Relaxed structures from a DFT study of gaseous Ti(NEtMe); name: (ethylmethylamido)titanium

They can include metastable forms and fragments. An ion may have rearranged or come apart. Learned potentials proposed many of the starting structures.

The neutral form of Ti(NEtMe) (3 C, 8 H, 1 N and 1 Ti atoms, quartet), relaxed in ωB97X-D3(BJ):
13
pbc="F F F"
Ti -1.763 -1.144 -1.183
C -1.03 0.328 1.502
C 0.19 0.334 0.588
N -0.088 -0.333 -0.668
C 1.058 -0.343 -1.554
H -1.882 0.85 1.031
H -1.346 -0.704 1.738
H -0.821 0.835 2.457
H 0.509 1.382 0.41
H 1.04 -0.156 1.109
H 1.927 -0.87 -1.111
H 1.393 0.68 -1.819
H 0.812 -0.86 -2.5

The cation of Ti(NEtMe) (3 C, 8 H, 1 N and 1 Ti atoms, charge +1, triplet), relaxed in ωB97X-D3(BJ):
13
pbc="F F F"
Ti -1.778 -0.877 -0.56
C -1.062 0.259 1.395
C 0.238 0.35 0.587
N -0.012 -0.313 -0.683
C 1.101 -0.346 -1.615
H -1.908 0.792 0.888
H -1.344 -0.802 1.615
H -1.003 0.731 2.383
H 0.513 1.411 0.447
H 1.057 -0.134 1.148
H 1.967 -0.876 -1.181
H 1.423 0.674 -1.886
H 0.81 -0.868 -2.539

The anion of Ti(NEtMe) (3 C, 8 H, 1 N and 1 Ti atoms, charge -1, triplet), relaxed in ωB97X-D3(BJ):
13
pbc="F F F"
Ti 0.733 -2.531 -1.228
C -0.593 0.23 1.478
C 0.646 -0.147 0.649
N 0.368 -0.649 -0.676
C -0.132 0.364 -1.573
H -1.166 1.045 1.006
H -1.262 -0.641 1.573
H -0.307 0.566 2.491
H 1.324 0.738 0.609
H 1.203 -0.928 1.203
H 0.551 1.243 -1.647
H -1.133 0.764 -1.295
H -0.233 -0.054 -2.591
